Relaxed point defects in SrGaSbO (P63mc)

Each is one defect in a periodic cell, named by the atoms that it adds and removes. Nearby atoms may have rearranged, and its site needn't be the most stable one. Unless it was free, the lattice is the bulk crystal's, which may come from another functional.

One O vacancy (Ga14O13Sb14Sr14, charge +1, atomic moments summing to 0.6 μB), relaxed in r2SCAN+rVV10:
55
Lattice="2.1004 10.9142 0 -8.4017 7.2761 0 -2.1004 3.6381 12.2313" pbc="T T T"
O -2.112 3.658 0.593
O -4.174 7.263 0.595
O -0.027 7.256 0.596
O -2.152 10.871 0.595
O -6.313 10.965 0.594
O -4.155 14.53 0.594
Ga -6.318 18.184 1.922
Ga -2.088 3.611 2.458
Ga -4.236 7.236 2.462
Ga -0.024 7.293 2.462
Ga -6.338 10.905 2.459
Ga -2.109 10.863 2.462
Ga -4.197 14.556 2.459
Sb -6.415 6.133 3.446
Sb 0.097 9.77 3.449
Sb -2.103 6.059 3.53
Sb -8.397 9.588 3.457
Sb -4.216 9.692 3.529
Sb -2.099 13.332 3.521
Sb -6.307 13.353 3.523
Sr -4.198 4.855 6.092
Sr -6.299 8.48 6.13
Sr -2.079 8.506 6.103
Sr -8.405 12.125 6.099
Sr -4.206 12.134 6.13
Sr 0.016 12.133 6.117
Sr -6.298 15.784 6.123
O -2.101 3.644 6.712
O -4.175 7.273 6.714
O -6.319 10.912 6.717
O -2.087 10.93 6.716
O -8.392 14.551 6.717
O -4.192 14.567 6.716
O -6.301 18.2 6.748
Ga -2.106 3.638 8.575
Ga -4.168 7.262 8.575
Ga -6.329 10.898 8.58
Ga -2.1 10.941 8.58
Ga -8.392 14.549 8.582
Ga -4.201 14.568 8.58
Ga -6.309 18.187 8.611
Sb -6.261 8.472 9.609
Sb -2.075 8.524 9.603
Sb -8.411 12.126 9.636
Sb -4.22 12.13 9.597
Sb -6.289 15.765 9.635
Sb -2.077 15.763 9.64
Sb 0.007 12.155 9.65
Sr -2.105 6.255 12.128
Sr -8.232 9.6 12.136
Sr -2.277 13.24 12.139
Sr -4.203 9.696 12.193
Sr -6.352 13.333 12.212
Sr -4.184 16.931 12.213
Sr -8.385 17.014 12.212

One Sb vacancy (Ga14O14Sb13Sr14, charge -3), loosely relaxed in r2SCAN+rVV10:
55
Lattice="2.1004 10.9142 0 -8.4017 7.2761 0 -2.1004 3.6381 12.2313" pbc="T T T"
Sr -6.296 6.073 0.058
Sr -4.229 9.717 0.115
Sr -0.017 9.689 0.077
Sr -2.031 5.905 0.242
Sr -6.289 13.303 0.15
Sr -1.959 13.388 0.257
O -6.312 18.139 0.34
O -6.366 10.875 0.534
O -4.143 7.254 0.639
O -0.015 7.265 0.689
O -2.129 10.949 0.686
O -4.18 14.577 0.664
O -1.812 3.456 0.841
Ga -8.445 7.884 2.196
Ga -6.858 10.586 2.435
Ga -4.166 7.288 2.545
Ga -0.028 7.309 2.604
Ga -2.171 10.962 2.598
Ga -4.264 14.627 2.567
Ga -1.302 3.025 2.766
Sb -6.458 6.268 3.445
Sb 0.068 9.836 3.448
Sb -2.134 5.965 3.507
Sb -4.374 9.744 3.476
Sb -6.327 13.273 3.492
Sb -2.103 13.453 3.548
Sr -2.102 8.498 5.907
Sr -8.431 12.123 5.909
Sr -0.041 12.181 5.925
Sr -4.23 4.867 5.991
Sr -6.278 8.481 6.005
Sr -4.224 12.151 5.96
Sr -6.336 15.789 5.961
O -6.34 10.88 6.644
O -2.105 10.942 6.641
O -6.313 18.268 6.646
O -2.101 3.65 6.677
O -4.209 7.3 6.666
O -8.414 14.556 6.657
O -4.25 14.575 6.663
Ga -2.108 3.639 8.545
Ga -4.198 7.275 8.53
Ga -6.302 10.889 8.512
Ga -2.103 10.94 8.502
Ga -4.257 14.544 8.525
Ga -8.408 14.557 8.52
Ga -6.316 18.219 8.515
Sb -2.101 8.525 9.549
Sb -8.36 12.134 9.542
Sb -6.272 8.485 9.608
Sb -4.204 12.121 9.576
Sb -0.003 12.132 9.592
Sb -6.306 15.8 9.592
Sb -2.135 15.764 9.558
Sr -2.053 6.028 11.964

One Sb vacancy (Ga14O14Sb13Sr14, charge +1), loosely relaxed in r2SCAN+rVV10:
55
Lattice="2.1004 10.9142 0 -8.4017 7.2761 0 -2.1004 3.6381 12.2313" pbc="T T T"
Sr -4.207 9.662 0.002
Sr -2.094 13.354 0.003
O -2.008 3.582 0.582
O -4.185 7.198 0.588
O 0.016 7.326 0.588
O -8.418 7.39 0.573
O -6.37 10.839 0.61
O -2.151 10.931 0.636
O -4.228 14.556 0.606
Ga -1.835 3.528 2.43
Ga -4.178 7.14 2.448
Ga 0.038 7.335 2.446
Ga -6.299 18.477 2.424
Ga -6.511 10.743 2.453
Ga -2.176 10.946 2.502
Ga -4.247 14.566 2.46
Sb -2.003 6.001 3.486
Sb -6.413 6.143 3.489
Sb -4.275 9.563 3.501
Sb 0.041 9.815 3.493
Sb -6.365 13.26 3.495
Sb -2.02 13.439 3.495
Sr -4.196 4.85 6.101
Sr -6.264 8.457 6.131
Sr -2.1 8.502 6.113
Sr -4.209 12.123 6.076
Sr -0.044 12.123 6.123
Sr -8.395 12.173 6.131
Sr -6.316 15.788 6.102
O -2.063 3.629 6.666
O -4.181 7.263 6.706
O -6.321 10.887 6.654
O -2.118 10.927 6.705
O -8.401 14.576 6.708
O -4.218 14.552 6.667
O -6.31 18.238 6.679
Ga -2.09 3.635 8.543
Ga -6.295 10.889 8.53
Ga -4.231 14.54 8.536
Ga -4.198 7.258 8.579
Ga -2.126 10.941 8.578
Ga -8.395 14.567 8.581
Ga -6.315 18.206 8.557
Sb -6.292 8.489 9.607
Sb -2.088 8.524 9.587
Sb -8.358 12.123 9.574
Sb -4.218 12.147 9.594
Sb -0.002 12.141 9.612
Sb -2.116 15.734 9.567
Sb -6.278 15.783 9.602
Sr -2.094 6.069 11.99
Sr -8.431 9.714 12.196
Sr -4.162 9.682 12.194
Sr -2.118 13.394 12.22
Sr -8.412 16.954 12.211

One Sb vacancy (Ga14O14Sb13Sr14, charge -1), loosely relaxed in r2SCAN+rVV10:
55
Lattice="2.1004 10.9142 0 -8.4017 7.2761 0 -2.1004 3.6381 12.2313" pbc="T T T"
Sr -2.061 5.984 0.073
Sr -6.363 6.16 0.074
Sr -4.195 9.675 0.091
Sr 0.008 9.756 0.09
Sr -6.294 13.289 0.069
Sr -2.117 13.367 0.072
O -6.324 10.841 0.539
O -2.014 3.496 0.572
O 0.012 7.29 0.649
O -8.46 7.499 0.596
O -4.158 7.2 0.658
O -2.117 10.943 0.678
O -4.242 14.634 0.657
Ga -1.769 3.105 2.421
Ga -8.599 8.009 2.425
Ga -6.705 10.528 2.425
Ga -4.144 7.155 2.548
Ga 0.027 7.258 2.533
Ga -4.314 14.66 2.534
Ga -2.154 10.923 2.573
Sb -1.993 5.759 3.448
Sb -6.513 6.304 3.446
Sb -4.246 9.63 3.498
Sb 0.077 9.785 3.488
Sb -6.301 13.184 3.468
Sb -2.124 13.437 3.494
Sr -4.194 4.855 6.031
Sr -2.085 8.5 5.997
Sr -4.204 12.122 6.013
Sr -0.043 12.122 6.024
Sr -6.3 15.788 6.02
Sr -6.239 8.475 6.071
Sr -8.372 12.183 6.077
O -2.044 3.618 6.644
O -4.215 14.559 6.648
O -4.166 7.269 6.68
O -6.31 10.889 6.658
O -2.098 10.934 6.674
O -8.39 14.579 6.693
O -6.304 18.262 6.653
Ga -2.078 3.631 8.518
Ga -6.273 10.885 8.53
Ga -2.108 10.96 8.541
Ga -4.227 14.544 8.514
Ga -6.304 18.22 8.527
Ga -4.182 7.26 8.553
Ga -8.391 14.579 8.566
Sb -6.274 8.489 9.612
Sb -2.085 8.552 9.57
Sb -8.337 12.126 9.562
Sb -4.201 12.147 9.608
Sb 0.014 12.143 9.622
Sb -2.105 15.735 9.557
Sb -6.276 15.798 9.602
Sr -2.066 6.116 11.917

One Sb vacancy (Ga14O14Sb13Sr14, charge -2, atomic moments summing to 0.5 μB), relaxed in r2SCAN+rVV10:
55
Lattice="2.1004 10.9142 0 -8.4017 7.2761 0 -2.1004 3.6381 12.2313" pbc="T T T"
Sr -2.052 5.963 0.149
Sr -6.324 6.11 0.07
Sr -4.221 9.702 0.116
Sr -0.009 9.715 0.082
Sr -6.294 13.29 0.116
Sr -2.049 13.372 0.157
O -6.333 18.258 0.465
O -6.365 10.852 0.556
O -1.938 3.495 0.674
O -4.154 7.239 0.657
O 0.002 7.275 0.678
O -2.122 10.941 0.692
O -4.211 14.602 0.67
Ga -8.507 7.898 2.322
Ga -6.811 10.561 2.453
Ga -1.567 3.127 2.56
Ga -4.148 7.24 2.555
Ga 0 7.281 2.578
Ga -2.151 10.942 2.595
Ga -4.273 14.641 2.56
Sb -6.455 6.263 3.446
Sb -2.068 5.883 3.489
Sb -4.309 9.708 3.484
Sb 0.072 9.796 3.461
Sb -6.309 13.237 3.474
Sb -2.103 13.436 3.506
Sr -2.099 8.495 5.944
Sr -4.208 4.857 6.012
Sr -6.251 8.477 6.042
Sr -4.21 12.135 5.987
Sr -0.045 12.139 5.981
Sr -8.395 12.17 6.004
Sr -6.312 15.79 5.984
O -2.061 3.627 6.656
O -4.184 7.28 6.676
O -6.327 10.888 6.651
O -2.099 10.932 6.656
O -8.4 14.575 6.669
O -4.23 14.566 6.654
O -6.307 18.265 6.654
Ga -2.086 3.63 8.528
Ga -4.188 7.264 8.545
Ga -6.287 10.89 8.52
Ga -2.111 10.945 8.52
Ga -4.245 14.542 8.517
Ga -8.398 14.577 8.538
Ga -6.31 18.218 8.526
Sb -8.353 12.13 9.542
Sb -2.116 15.742 9.543
Sb -6.283 8.485 9.604
Sb -2.088 8.538 9.561
Sb -4.198 12.138 9.592
Sb 0.008 12.136 9.59
Sb -6.289 15.804 9.591
Sr -2.069 6.06 11.951

One Sr vacancy (Ga14O14Sb14Sr13, charge -2), relaxed in r2SCAN+rVV10:
55
Lattice="2.1004 10.9142 0 -8.4017 7.2761 0 -2.1004 3.6381 12.2313" pbc="T T T"
O -2.534 3.87 0.623
O -4.17 7.298 0.622
O -0.031 7.291 0.621
O -2.089 10.884 0.622
O -5.896 11.175 0.624
O -4.201 14.554 0.621
O -6.273 17.712 0.626
Ga -2.136 3.661 2.389
Ga -6.266 10.953 2.394
Ga -6.276 18.158 2.392
Ga -4.171 7.284 2.488
Ga -0.01 7.301 2.488
Ga -2.095 10.909 2.488
Ga -4.198 14.559 2.49
Sb -8.408 9.699 3.304
Sb -6.283 6.066 3.537
Sb -2.096 6.057 3.541
Sb -4.215 9.699 3.528
Sb 0 9.712 3.537
Sb -2.113 13.327 3.529
Sb -6.326 13.355 3.527
Sr -4.203 4.851 6.088
Sr -6.303 8.486 6.056
Sr -2.106 8.484 6.088
Sr -8.41 12.121 6.069
Sr -4.207 12.123 6.06
Sr -0.002 12.14 6.053
Sr -6.318 15.755 6.075
O -6.309 10.907 6.647
O -2.096 3.641 6.699
O -4.205 7.272 6.708
O -2.095 10.922 6.655
O -8.414 14.538 6.71
O -4.206 14.548 6.655
O -6.304 18.196 6.654
Ga -6.343 10.929 8.522
Ga -2.104 10.869 8.526
Ga -4.17 14.562 8.528
Ga -6.308 18.187 8.527
Ga -2.105 3.643 8.577
Ga -4.2 7.264 8.583
Ga -8.425 14.533 8.586
Sb -4.189 12.124 9.547
Sb -6.299 8.505 9.556
Sb -2.095 8.487 9.622
Sb -8.399 12.127 9.623
Sb 0.004 12.117 9.558
Sb -6.282 15.766 9.556
Sb -2.082 15.771 9.624
Sr -8.342 9.679 12.21
Sr -4.205 9.721 12.185
Sr -6.281 13.347 12.194
Sr -2.1 13.331 12.192
Sr -4.246 16.948 12.207
Sr -8.405 17.038 12.208

One Ga vacancy (Ga13O14Sb14Sr14, charge -3), relaxed in r2SCAN+rVV10:
55
Lattice="2.1004 10.9142 0 -8.4017 7.2761 0 -2.1004 3.6381 12.2313" pbc="T T T"
Sr 0.002 2.314 0.073
Sr -6.398 6.13 0.069
Sr -2.089 6.068 0.077
O -8.399 7.283 0.063
Sr -4.197 9.706 0.074
Sr 0.109 9.768 0.065
Sr -6.29 13.34 0.076
Sr -2.092 13.349 0.074
O -4.178 7.292 0.643
O 0.019 7.26 0.647
O -6.288 10.923 0.645
O -2.115 10.931 0.642
O -4.19 14.539 0.642
O -2.117 3.65 0.651
Ga -2.011 3.608 2.544
Ga -4.267 7.23 2.534
Ga 0.016 7.37 2.538
Ga -6.399 10.899 2.536
Ga -2.039 10.853 2.53
Ga -4.154 14.653 2.533
Sb -6.472 6.162 3.443
Sb 0.155 9.805 3.445
Sb -2.095 6.069 3.495
Sb -8.414 9.502 3.455
Sb -4.243 9.705 3.498
Sb -2.098 13.307 3.508
Sb -6.273 13.358 3.502
Sr -4.246 4.876 5.98
Sr -6.322 8.471 6.003
Sr -2.067 8.508 5.965
Sr -8.418 12.076 5.981
Sr -4.211 12.121 6.038
Sr 0.013 12.123 6.03
Sr -6.313 15.78 6.003
O -2.129 3.639 6.694
O -4.191 7.303 6.651
O -6.297 10.895 6.663
O -2.106 10.916 6.666
O -8.398 14.544 6.655
O -4.226 14.545 6.668
O -6.294 18.178 6.71
Ga -4.204 7.283 8.515
Ga -6.312 10.91 8.53
Ga -2.095 10.895 8.533
Ga -8.407 14.528 8.519
Ga -4.207 14.553 8.535
Ga -2.124 3.639 8.566
Ga -6.306 18.178 8.573
Sb -6.282 8.499 9.604
Sb -2.084 8.48 9.59
Sb -8.381 12.133 9.589
Sb -4.185 12.125 9.587
Sb 0.002 12.115 9.597
Sb -6.301 15.751 9.609
Sb -2.12 15.794 9.582

One Ga vacancy (Ga13O14Sb14Sr14, charge -2, atomic moments summing to 0.5 μB), relaxed in r2SCAN+rVV10:
55
Lattice="2.1004 10.9142 0 -8.4017 7.2761 0 -2.1004 3.6381 12.2313" pbc="T T T"
Sr 0.014 2.317 0.003
Sr -6.392 6.136 0.02
Sr -2.084 6.052 0.042
Sr -4.177 9.69 0.048
Sr -6.317 13.336 0.04
Sr -2.121 13.351 0.034
O -8.386 7.293 0.095
Sr 0.115 9.785 0.056
O -2.116 3.616 0.612
O -4.163 7.269 0.643
O 0.002 7.272 0.647
O -6.276 10.911 0.625
O -2.116 10.946 0.643
O -4.229 14.552 0.62
Ga -2.036 3.535 2.482
Ga -4.246 7.196 2.521
Ga -0.016 7.38 2.524
Ga -6.362 10.858 2.499
Ga -2.052 10.88 2.521
Ga -4.243 14.661 2.492
Sb -6.492 6.217 3.449
Sb -2.066 5.992 3.499
Sb -8.386 9.477 3.465
Sb -4.211 9.682 3.494
Sb 0.156 9.835 3.465
Sb -6.318 13.338 3.505
Sb -2.143 13.364 3.504
Sr -4.23 4.879 6.033
Sr -2.058 8.514 5.991
Sr -6.313 15.788 6.039
Sr -6.303 8.479 6.062
Sr -8.408 12.092 6.054
Sr -4.208 12.126 6.063
Sr 0.005 12.122 6.07
O -2.12 3.638 6.7
O -4.176 7.303 6.661
O -6.292 10.903 6.677
O -2.109 10.919 6.675
O -8.394 14.547 6.662
O -4.222 14.555 6.67
O -6.29 18.188 6.717
Ga -4.192 7.282 8.527
Ga -6.299 10.917 8.547
Ga -2.1 10.902 8.544
Ga -8.403 14.538 8.529
Ga -4.208 14.556 8.539
Ga -2.118 3.635 8.577
Ga -6.304 18.186 8.581
Sb -6.275 8.501 9.6
Sb -2.08 8.487 9.592
Sb -8.376 12.138 9.59
Sb -4.18 12.135 9.599
Sb 0.001 12.115 9.605
Sb -6.298 15.756 9.609
Sb -2.116 15.79 9.581

One interstitial O atom (Ga14O15Sb14Sr14, charge -2), loosely relaxed in r2SCAN+rVV10:
57
Lattice="2.1004 10.9142 0 -8.4017 7.2761 0 -2.1004 3.6381 12.2313" pbc="T T T"
Sr -6.289 13.441 0.049
Sr 0.18 2.327 0.064
Sr -2.014 5.968 0.056
Sr -4.394 9.624 0.075
Sr -0.11 9.651 0.055
Sr -2.065 13.298 0.062
O -4.013 7.14 0.502
O 1.926 10.763 0.496
O -2.034 3.539 0.646
O -2.201 10.881 0.644
O -4.146 14.575 0.61
O 0.001 7.258 0.677
O -6.322 11.117 0.656
O -6.297 8.225 1.259
Ga -7.927 7.451 2.221
Ga -4.652 7.456 2.234
Ga -2.068 3.66 2.52
Ga -2.084 10.85 2.519
Ga -6.323 10.963 2.525
Ga -4.166 14.53 2.477
Ga -0.051 7.309 2.569
Sb -2.228 6.109 3.467
Sb -8.418 9.666 3.544
Sb -4.237 9.701 3.536
Sb 0.108 9.772 3.472
Sb -2.094 13.301 3.51
Sb -6.301 13.385 3.54
Sb -4.205 16.859 3.616
Sr -2.089 8.48 5.994
Sr -8.441 12.12 6.017
Sr -4.191 4.829 6.08
Sr -6.303 8.461 6.064
Sr -4.219 12.117 6.062
Sr -0.005 12.084 6.069
Sr -6.313 15.748 6.081
O -2.11 3.6 6.703
O -4.189 7.26 6.691
O -6.318 10.894 6.675
O -2.119 10.893 6.685
O -8.41 14.545 6.677
O -4.2 14.531 6.714
O -6.298 18.165 6.712
Ga -6.312 10.882 8.54
Ga -2.128 10.88 8.55
Ga -8.408 14.546 8.54
Ga -2.116 3.601 8.571
Ga -4.187 7.25 8.554
Ga -4.2 14.521 8.58
Ga -6.301 18.157 8.579
Sb -6.277 8.465 9.602
Sb -2.079 8.469 9.613
Sb -8.394 12.125 9.551
Sb -4.208 12.099 9.609
Sb -0.006 12.095 9.604
Sb -6.292 15.736 9.625
Sb -2.091 15.755 9.623
Sr -8.381 9.777 12.127

One interstitial O atom (Ga14O15Sb14Sr14, charge -1, atomic moments summing to 0.5 μB), relaxed in r2SCAN+rVV10:
57
Lattice="2.1004 10.9142 0 -8.4017 7.2761 0 -2.1004 3.6381 12.2313" pbc="T T T"
Sr 0.164 2.327 0.024
Sr -2.03 5.974 0.021
Sr -4.36 9.637 0.02
Sr -0.111 9.642 0.012
Sr -2.086 13.295 0.018
Sr -6.29 13.423 0.011
O 1.91 10.759 0.48
O -2.05 3.537 0.596
O -4.014 7.147 0.551
O -2.201 10.877 0.609
O -6.303 11.094 0.635
O -4.163 14.581 0.598
O 0 7.244 0.654
O -6.347 8.22 1.25
Ga -7.974 7.443 2.202
Ga -4.786 7.531 2.194
Ga -2.11 3.629 2.452
Ga -0.049 7.299 2.529
Ga -2.076 10.837 2.474
Ga -6.32 10.937 2.49
Ga -4.19 14.529 2.457
Sb -2.155 6.065 3.52
Sb 0.122 9.772 3.475
Sb -2.105 13.304 3.52
Sb -8.422 9.721 3.552
Sb -4.197 9.708 3.559
Sb -6.301 13.359 3.552
Sb -4.184 16.873 3.626
Sr -2.075 8.486 6.034
Sr -4.179 4.831 6.117
Sr -6.293 8.466 6.098
Sr -8.413 12.117 6.08
Sr -4.206 12.118 6.109
Sr -0.002 12.092 6.093
Sr -6.308 15.753 6.109
O -2.097 3.602 6.719
O -4.178 7.266 6.705
O -6.302 10.891 6.701
O -2.11 10.898 6.707
O -8.397 14.546 6.699
O -4.193 14.535 6.719
O -6.294 18.174 6.715
Ga -2.109 3.605 8.587
Ga -4.185 7.25 8.571
Ga -6.302 10.875 8.569
Ga -2.12 10.882 8.575
Ga -8.401 14.549 8.564
Ga -4.195 14.526 8.587
Ga -6.302 18.163 8.582
Sb -6.276 8.46 9.616
Sb -2.082 8.47 9.626
Sb -8.388 12.123 9.557
Sb -4.206 12.099 9.621
Sb -0.001 12.103 9.602
Sb -6.283 15.747 9.631
Sb -2.086 15.753 9.627
Sr -8.399 9.759 12.096

One interstitial Sb atom (Ga14O14Sb15Sr14, charge +1), loosely relaxed in r2SCAN+rVV10:
57
Lattice="2.1004 10.9142 0 -8.4017 7.2761 0 -2.1004 3.6381 12.2313" pbc="T T T"
Sr -4.301 9.68 0.046
O 1.754 10.689 0.189
O -2.092 3.595 0.503
O -0.014 7.263 0.502
O -2.224 10.95 0.53
O -4.171 14.619 0.496
O -4.062 7.22 0.669
O -6.349 11.041 0.658
Ga -6.718 17.825 2.019
Ga -2.136 3.613 2.347
Ga 0.052 7.295 2.348
Ga -4.143 14.611 2.34
Sb -6.744 8.225 2.44
Ga -2.138 11.024 2.378
Ga -3.846 7.249 2.521
Ga -6.239 11.178 2.509
Sb -1.842 5.976 3.542
Sb -0.175 9.691 3.478
Sb -4.112 9.754 3.541
Sb -2.098 13.4 3.476
Sb -6.227 13.559 3.493
Sb -5.914 5.923 3.687
Sb -8.451 9.988 3.703
Sr -6.275 8.496 6.108
Sr -4.187 12.136 6.098
Sr 0.012 12.137 6.122
Sr -6.262 15.79 6.104
Sr -4.113 4.833 6.225
Sr -2.099 8.494 6.152
Sr -8.358 12.19 6.22
O -4.178 7.285 6.714
O -6.287 10.921 6.687
O -2.09 10.925 6.698
O -8.37 14.608 6.716
O -4.17 14.551 6.698
O -6.278 18.199 6.656
O -2.034 3.638 6.759
Ga -6.328 10.889 8.549
Ga -6.308 18.178 8.526
Ga -2.078 3.625 8.63
Ga -4.202 7.279 8.578
Ga -2.105 10.923 8.566
Ga -4.203 14.54 8.562
Ga -8.386 14.591 8.582
Sb -6.306 8.491 9.584
Sb -2.086 8.499 9.614
Sb -4.25 12.1 9.556
Sb 0.024 12.111 9.587
Sb -8.366 12.159 9.631
Sb -6.274 15.776 9.599
Sb -2.095 15.776 9.602
Sr -2.387 13.242 11.943
Sr -2.115 6.04 12.131
Sr -8.374 9.727 12.113
Sr -4.162 9.65 12.124
Sr -8.39 17.044 12.128
Sr -4.216 16.982 12.105

One interstitial Sb atom (Ga14O14Sb15Sr14, charge +3), loosely relaxed in r2SCAN+rVV10:
57
Lattice="2.1004 10.9142 0 -8.4017 7.2761 0 -2.1004 3.6381 12.2313" pbc="T T T"
O -2.101 3.62 0.485
O -0.004 7.275 0.512
O -2.11 10.944 0.478
O -4.177 14.563 0.487
O -4.086 7.226 0.66
O -6.312 11.046 0.672
O -6.417 18.109 0.673
Sb -6.327 8.468 2.028
Ga -2.128 3.584 2.316
Ga 0 7.278 2.347
Ga -2.122 11.01 2.309
Ga -4.111 14.559 2.316
Ga -3.822 7.168 2.483
Ga -6.282 11.282 2.498
Ga -6.635 17.983 2.509
Sb -6.314 6.043 3.539
Sb -4.144 9.712 3.516
Sb -2.101 13.35 3.474
Sb -1.909 5.892 3.556
Sb -0.273 9.606 3.556
Sb -8.44 9.69 3.552
Sb -6.257 13.599 3.555
Sr -4.207 12.155 6.148
Sr -4.178 4.839 6.151
Sr -6.308 8.49 6.173
Sr -2.119 8.452 6.215
Sr -8.371 12.133 6.2
Sr -0.034 12.11 6.159
Sr -6.333 15.798 6.206
O -2.071 3.626 6.695
O -4.217 7.254 6.705
O -6.288 10.92 6.701
O -2.133 10.9 6.708
O -8.403 14.541 6.738
O -4.204 14.583 6.691
O -6.32 18.213 6.709
Ga -2.095 3.632 8.563
Ga -4.211 7.254 8.576
Ga -6.297 10.912 8.57
Ga -2.125 10.905 8.575
Ga -8.403 14.544 8.605
Ga -4.209 14.563 8.56
Ga -6.321 18.209 8.579
Sb -6.289 8.499 9.584
Sb -2.095 8.487 9.602
Sb -8.39 12.119 9.63
Sb -4.206 12.142 9.583
Sb -0.013 12.142 9.587
Sb -6.293 15.782 9.598
Sb -2.082 15.754 9.585
Sr -4.193 16.988 12.034
Sr -2.154 6.084 12.056
Sr -8.391 9.649 12.055
Sr -4.148 9.671 12.054
Sr -2.158 13.316 12.061
Sr -6.261 13.388 12.069
Sr -8.399 17.046 12.063

One interstitial Sb atom (Ga14O14Sb15Sr14, charge -1), loosely relaxed in r2SCAN+rVV10:
57
Lattice="2.1004 10.9142 0 -8.4017 7.2761 0 -2.1004 3.6381 12.2313" pbc="T T T"
Sr -0.051 2.239 0.002
Sr -2.171 13.678 0.049
Sr -0.585 9.77 0.056
Sr -5.692 16.215 0.265
O -1.959 3.709 0.563
O 0.527 7.426 0.601
O -6.382 10.723 0.653
O -2.366 11.315 0.678
O -2.353 8.351 0.769
O 1.502 10.931 0.77
O -4.446 14.186 0.762
Sb -5.079 6.555 0.888
Ga -3.321 7.764 2.258
Ga -2.047 3.743 2.412
Ga 0.227 7.359 2.459
Ga -6.368 10.769 2.513
Ga -2.257 11.138 2.525
Ga -4.278 14.407 2.616
Ga -6.579 18.227 2.618
Sb -6.41 6.068 3.354
Sb -1.86 6.075 3.554
Sb -8.496 9.713 3.593
Sb -0.239 9.698 3.591
Sb -4.232 9.777 3.623
Sb -6.323 13.198 3.626
Sb -2.032 13.498 3.569
Sr -4.223 4.879 6.031
Sr -6.371 15.743 5.987
Sr -6.324 8.495 6.051
Sr -2.144 8.456 6.099
Sr -4.234 12.138 6.09
Sr -0.049 12.117 6.069
Sr -8.427 12.118 6.156
O -4.24 7.258 6.649
O -2.161 10.883 6.641
O -4.238 14.606 6.613
O -6.306 18.153 6.591
O -2.159 3.654 6.67
O -6.335 10.893 6.706
O -8.417 14.564 6.685
Ga -2.17 3.642 8.536
Ga -4.293 7.252 8.52
Ga -2.178 10.856 8.502
Ga -8.416 14.513 8.549
Ga -4.23 14.558 8.479
Ga -6.311 18.17 8.462
Ga -6.371 10.887 8.571
Sb -0.056 12.075 9.425
Sb -4.238 12.135 9.503
Sb -6.29 15.769 9.549
Sb -2.145 8.442 9.561
Sb -6.337 8.48 9.58
Sb -8.452 12.114 9.615
Sb -2.163 15.762 9.593
Sr -8.393 16.597 12.124
Sr -3.88 9.779 12.185
Sr -6.289 13.405 12.175

One interstitial Sb atom (Ga14O14Sb15Sr14, charge -3), relaxed in r2SCAN+rVV10:
57
Lattice="2.1004 10.9142 0 -8.4017 7.2761 0 -2.1004 3.6381 12.2313" pbc="T T T"
Sr -2.056 6.127 0.071
Sr -0.03 9.792 0.058
Sr -2.056 13.365 0.064
Sr -6.284 6.101 0.278
O -4.052 7.548 0.423
O -4.268 14.393 0.409
O -2.041 3.661 0.455
O 0.082 7.381 0.506
O -8.424 7.386 0.586
O -2.17 10.936 0.6
O -6.375 10.991 0.554
Ga -3.901 7.525 2.305
Ga -4.122 14.277 2.313
Ga -2.27 3.822 2.368
Ga 0.292 7.454 2.381
Ga -6.445 11.023 2.435
Ga -2.232 10.716 2.492
Ga -6.5 18.477 2.457
Sb -4.538 5.163 2.89
Sb -4.463 9.689 3.51
Sb -0.031 9.767 3.489
Sb -8.577 9.954 3.464
Sb -6.214 13.401 3.517
Sb -1.703 6.426 3.559
Sb -2.063 12.959 3.694
Sb -4.941 17.09 3.895
Sr -4.323 4.84 6.077
Sr -6.439 8.493 6.107
Sr -2.204 8.522 6.08
Sr -4.236 12.128 6.1
Sr -8.5 12.155 6.091
Sr -0.048 12.152 6.132
Sr -6.45 15.743 6.25
O -4.297 7.295 6.726
O -6.382 10.957 6.728
O -2.177 3.683 6.754
O -2.136 10.914 6.773
O -8.544 14.541 6.786
O -4.291 14.533 6.77
O -6.422 18.227 6.848
Ga -2.177 3.685 8.616
Ga -4.314 7.307 8.59
Ga -6.357 10.936 8.594
Ga -2.129 10.94 8.633
Ga -4.27 14.543 8.629
Ga -8.512 14.547 8.652
Ga -6.382 18.251 8.704
Sb -2.174 15.802 9.642
Sb -6.354 8.544 9.704
Sb -2.199 8.515 9.651
Sb -8.447 12.117 9.672
Sb -4.232 12.136 9.665
Sb -0.063 12.206 9.715
Sb -6.358 15.786 9.659
Sr -8.451 16.999 12.131
Sr -2.111 6.127 12.196
Sr -6.359 13.504 12.176

One interstitial Sb atom (Ga14O14Sb15Sr14, charge +2, atomic moments summing to 0.6 μB), loosely relaxed in r2SCAN+rVV10:
57
Lattice="2.1004 10.9142 0 -8.4017 7.2761 0 -2.1004 3.6381 12.2313" pbc="T T T"
O -2.1 3.616 0.465
O -0.001 7.286 0.501
O -2.134 10.958 0.458
O -4.178 14.578 0.477
O -4.044 7.203 0.641
O 1.931 10.779 0.606
O -6.32 11.085 0.668
Ga -2.155 3.612 2.3
Ga 0.001 7.3 2.34
Sb -6.348 8.484 2.285
Ga -2.099 11.03 2.293
Ga -4.131 14.548 2.312
Ga -3.842 7.13 2.484
Ga -6.3 11.274 2.506
Ga -6.611 17.942 2.457
Sb -1.868 5.915 3.543
Sb -0.276 9.63 3.541
Sb -4.067 9.738 3.527
Sb -2.102 13.372 3.457
Sb -6.272 13.596 3.539
Sb -6.255 5.975 3.551
Sb -8.537 9.703 3.57
Sr -4.169 4.843 6.145
Sr -6.308 8.487 6.124
Sr -4.203 12.151 6.133
Sr -2.117 8.457 6.203
Sr -8.372 12.131 6.18
Sr -0.032 12.107 6.159
Sr -6.319 15.791 6.18
O -2.072 3.627 6.699
O -4.219 7.261 6.701
O -6.287 10.915 6.683
O -2.13 10.905 6.714
O -8.396 14.544 6.72
O -4.191 14.575 6.692
O -6.313 18.203 6.696
Ga -2.093 3.633 8.567
Ga -4.22 7.266 8.572
Ga -6.301 10.908 8.553
Ga -2.123 10.908 8.582
Ga -8.398 14.543 8.586
Ga -4.198 14.562 8.561
Ga -6.317 18.192 8.567
Sb -6.303 8.505 9.582
Sb -2.089 8.475 9.601
Sb -8.383 12.123 9.62
Sb -4.222 12.14 9.583
Sb 0.003 12.142 9.59
Sb -6.291 15.767 9.598
Sb -2.075 15.766 9.587
Sr -2.19 13.314 12.038
Sr -4.202 17 12.027
Sr -2.118 6.046 12.133
Sr -8.391 9.709 12.133
Sr -4.137 9.668 12.054
Sr -8.396 17.058 12.07
Sr -6.309 13.354 12.157
